Relaxed structures: I4/mcm Hf2Si(001) on Fm-3m Al(100)

1 cell of Hf2Si(001) on 5 of Al(100), with [010] along [01-3]; the film is strained by −3.8% and −3.8% in the plane and +2.7% along its normal. The learned potential PET-MAD placed the film on the substrate, for up to three pairs of terminations. DFT then relaxed up to 6 Å on each side of the interface, with the rest of the substrate held and the rest of the film rigid, and the same atoms of each slab alone.

The interface (30 Al, 20 Hf and 10 Si atoms), relaxed in r2SCAN+rVV10:
60
Lattice="2.8127 5.6254 0 -5.6254 2.8127 0 0 0 38.4" pbc="T T F"
Al -1.409 1.403 7.152
Al -4.221 4.216 7.152
Al -1.409 4.216 7.152
Al 1.404 4.216 7.152
Al -1.409 7.028 7.152
Al -2.815 2.811 9.182
Al -0.002 2.811 9.182
Al -2.815 5.624 9.182
Al -0.003 5.624 9.182
Al 2.81 5.624 9.182
Al -1.407 1.406 11.196
Al -4.219 4.219 11.196
Al -1.407 4.219 11.196
Al 1.406 4.219 11.196
Al -1.407 7.031 11.196
Al -2.817 2.817 13.176
Al 0.001 2.813 13.188
Al -2.807 5.623 13.176
Al 0.004 5.631 13.176
Al 2.81 5.621 13.176
Al -1.405 7.033 15.143
Al -1.388 1.414 15.168
Al -4.223 4.238 15.169
Al -1.399 4.204 15.168
Al 1.391 4.215 15.168
Al -0.017 0.052 17.131
Al -2.762 2.835 17.131
Al -2.859 5.609 17.131
Al 0.022 5.58 17.131
Al 0.003 2.816 17.314
Hf -1.797 1.38 19.428
Hf -4.185 3.829 19.429
Hf 1.804 4.253 19.429
Hf -1.433 4.617 19.429
Si -1.403 7.036 20.678
Si 0.004 2.817 20.813
Hf -0.076 0.431 22.044
Hf -2.382 2.897 22.044
Hf 0.084 5.202 22.044
Hf -3.236 5.55 22.044
Si 0.004 2.816 23.377
Si -1.403 7.036 23.388
Hf -1.845 1.328 24.701
Hf -4.131 3.781 24.702
Hf 1.851 4.307 24.7
Hf -1.485 4.665 24.7
Si 0.003 2.817 26.024
Si -1.403 7.035 26.026
Hf -0.08 0.447 27.366
Hf -2.369 2.898 27.365
Hf 0.085 5.187 27.367
Hf -3.252 5.546 27.368
Si 0.001 2.816 28.695
Si -1.403 7.035 28.694
Hf -1.875 1.414 30.041
Hf -4.217 3.754 30.037
Hf 1.878 4.221 30.039
Hf -1.403 4.694 30.041
Si 0.003 2.816 31.242
Si -1.403 7.038 31.243

The strained slab of I4/mcm Hf2Si(001) alone (20 Hf and 10 Si atoms), relaxed in r2SCAN+rVV10:
30
Lattice="2.8127 5.6254 0 -5.6254 2.8127 0 0 0 25.6" pbc="T T F"
Hf -1.863 1.394 6.872
Hf -4.192 3.764 6.874
Hf 1.875 4.246 6.872
Hf -1.42 4.688 6.872
Si 0.006 2.82 8.169
Si -1.4 7.038 8.17
Hf -0.069 0.451 9.502
Hf -2.363 2.895 9.502
Hf 0.081 5.188 9.503
Hf -3.251 5.557 9.502
Si 0.006 2.819 10.839
Si -1.401 7.039 10.838
Hf -1.843 1.331 12.164
Hf -4.129 3.784 12.165
Hf 1.853 4.31 12.164
Hf -1.483 4.668 12.164
Si 0.005 2.819 13.487
Si -1.4 7.038 13.489
Hf -0.078 0.45 14.83
Hf -2.367 2.901 14.828
Hf 0.087 5.19 14.831
Hf -3.249 5.549 14.831
Si 0.004 2.819 16.159
Si -1.401 7.037 16.157
Hf -1.873 1.416 17.505
Hf -4.215 3.756 17.5
Hf 1.88 4.224 17.503
Hf -1.401 4.696 17.505
Si 0.005 2.819 18.706
Si -1.401 7.04 18.706

The interface (30 Al, 20 Hf and 10 Si atoms), relaxed in r2SCAN+rVV10:
60
Lattice="2.8127 5.6254 0 -5.6254 2.8127 0 0 0 38.4" pbc="T T F"
Al -1.409 1.403 7.117
Al -4.221 4.216 7.117
Al -1.409 4.216 7.117
Al 1.404 4.216 7.117
Al -1.409 7.028 7.117
Al -2.815 2.811 9.147
Al -0.002 2.811 9.147
Al -2.815 5.624 9.147
Al -0.003 5.624 9.147
Al 2.81 5.624 9.147
Al -1.407 1.406 11.161
Al -4.219 4.219 11.161
Al -1.407 4.219 11.161
Al 1.406 4.219 11.161
Al -1.407 7.031 11.161
Al -5.618 2.821 13.145
Al -2.818 2.806 13.145
Al -0.007 2.82 13.145
Al -2.812 5.626 13.147
Al 0.008 5.62 13.145
Al -1.438 4.2 15.114
Al 1.441 4.242 15.114
Al -4.239 4.253 15.114
Al -1.384 7 15.114
Al -1.405 1.409 15.199
Al 0.152 2.91 17.124
Al -2.904 2.965 17.124
Al -0.146 5.535 17.124
Al -2.716 8.293 17.123
Al -2.809 5.629 17.381
Si -1.403 1.411 18.373
Hf -1.392 3.851 19.45
Hf -4.588 4.214 19.45
Hf 1.4 4.596 19.451
Hf -1.031 7.046 19.45
Si -1.403 1.411 20.782
Si -2.809 5.63 20.89
Hf 0.43 2.892 22.128
Hf -2.884 3.243 22.128
Hf -0.422 5.555 22.128
Hf -2.734 8.017 22.128
Si -2.808 5.63 23.439
Si -1.403 1.411 23.476
Hf -1.318 3.783 24.774
Hf -4.656 4.141 24.774
Hf 1.329 4.664 24.775
Hf -0.963 7.119 24.776
Si -1.403 1.412 26.086
Si -2.809 5.629 26.118
Hf 0.437 2.895 27.444
Hf -2.889 3.249 27.445
Hf -0.427 5.55 27.445
Hf -2.73 8.008 27.441
Si -2.809 5.629 28.703
Si -1.402 1.408 28.784
Hf -1.407 3.788 30.064
Hf -4.646 4.23 30.067
Hf 1.422 4.652 30.07
Hf -0.97 7.033 30.063
Si -1.401 1.41 31.297

The strained slab of I4/mcm Hf2Si(001) alone (20 Hf and 10 Si atoms), relaxed in r2SCAN+rVV10:
30
Lattice="2.8127 5.6254 0 -5.6254 2.8127 0 0 0 26.88" pbc="T T F"
Si -1.402 1.414 6.931
Hf -1.386 3.812 8.179
Hf -4.628 4.211 8.179
Hf 1.396 4.64 8.179
Hf -0.988 7.054 8.179
Si -1.402 1.413 9.412
Si -2.808 5.632 9.489
Hf 0.435 2.893 10.762
Hf -2.882 3.25 10.762
Hf -0.426 5.559 10.762
Hf -2.734 8.014 10.762
Si -1.402 1.413 12.135
Si -2.808 5.632 12.097
Hf -1.318 3.785 13.438
Hf -4.655 4.144 13.439
Hf 1.329 4.666 13.439
Hf -0.962 7.122 13.44
Si -1.403 1.414 14.75
Si -2.808 5.631 14.782
Hf 0.438 2.898 16.108
Hf -2.888 3.252 16.109
Hf -0.426 5.552 16.109
Hf -2.729 8.01 16.105
Si -1.401 1.411 17.448
Si -2.808 5.631 17.367
Hf -1.406 3.79 18.728
Hf -4.646 4.232 18.731
Hf 1.422 4.654 18.735
Hf -0.969 7.036 18.727
Si -1.4 1.413 19.961

The interface (30 Al, 20 Hf and 10 Si atoms), relaxed in r2SCAN+rVV10:
60
Lattice="2.8127 5.6254 0 -5.6254 2.8127 0 0 0 38.4" pbc="T T F"
Al -1.409 1.403 7.544
Al -4.221 4.216 7.544
Al -1.409 4.216 7.544
Al 1.404 4.216 7.544
Al -1.409 7.028 7.544
Al -2.815 2.811 9.574
Al -0.002 2.811 9.574
Al -2.815 5.624 9.574
Al -0.003 5.624 9.574
Al 2.81 5.624 9.574
Al -1.407 1.406 11.588
Al -4.219 4.219 11.588
Al -1.407 4.219 11.588
Al 1.406 4.219 11.588
Al -1.407 7.031 11.588
Al -0.016 0.027 13.546
Al -2.838 2.8 13.571
Al 0.032 2.835 13.553
Al -2.792 5.595 13.577
Al 0 5.641 13.759
Al -1.079 1.503 15.581
Al 1.495 3.975 15.571
Al -1.615 4.102 15.577
Al -1.533 7.323 15.586
Al -4.155 4.244 16.25
Al 0.013 5.674 16.672
Al -2.623 2.465 17.918
Al -0.077 3.242 17.925
Al 2.46 5.536 17.92
Al -2.389 5.802 17.924
Si -4.167 4.257 18.951
Si 0.048 5.672 19.092
Hf -0.89 1.516 20.306
Hf 1.522 3.8 20.307
Hf -1.818 4.198 20.31
Hf -1.421 7.541 20.31
Si -4.168 4.265 21.649
Si 0.052 5.671 21.639
Hf -2.676 2.417 22.936
Hf -0.033 3.301 22.936
Hf 2.422 5.586 22.937
Hf -2.318 5.756 22.936
Si -4.168 4.265 24.264
Si 0.052 5.671 24.271
Hf -0.914 1.537 25.586
Hf 1.542 3.823 25.588
Hf -1.797 4.183 25.587
Hf -1.437 7.52 25.586
Si -4.167 4.264 26.918
Si 0.053 5.671 26.916
Hf -2.683 2.415 28.248
Hf -0.029 3.304 28.248
Hf 2.421 5.592 28.248
Hf -2.319 5.749 28.247
Si -4.168 4.263 29.525
Si 0.05 5.67 29.529
Hf 1.476 3.799 30.849
Hf -0.891 1.466 30.851
Hf -1.822 4.25 30.852
Hf -1.372 7.543 30.853

The strained slab of I4/mcm Hf2Si(001) alone (20 Hf and 10 Si atoms), relaxed in r2SCAN+rVV10:
30
Lattice="2.8127 5.6254 0 -5.6254 2.8127 0 0 0 25.6" pbc="T T F"
Si -4.16 4.272 6.934
Si 0.059 5.679 6.934
Hf -0.886 1.483 8.145
Hf 1.489 3.811 8.145
Hf -1.808 4.248 8.145
Hf -1.371 7.546 8.145
Si -4.16 4.272 9.441
Si 0.059 5.679 9.441
Hf -2.674 2.424 10.773
Hf -0.021 3.308 10.773
Hf 2.429 5.599 10.773
Hf -2.312 5.759 10.773
Si -4.161 4.272 12.132
Si 0.059 5.678 12.133
Hf -0.907 1.544 13.434
Hf 1.549 3.83 13.436
Hf -1.79 4.19 13.435
Hf -1.43 7.527 13.434
Si -4.16 4.271 14.766
Si 0.06 5.678 14.764
Hf -2.676 2.422 16.096
Hf -0.022 3.311 16.096
Hf 2.428 5.599 16.096
Hf -2.312 5.756 16.095
Si -4.161 4.27 17.373
Si 0.057 5.677 17.377
Hf -0.884 1.473 18.699
Hf 1.483 3.806 18.697
Hf -1.815 4.257 18.7
Hf -1.365 7.55 18.701
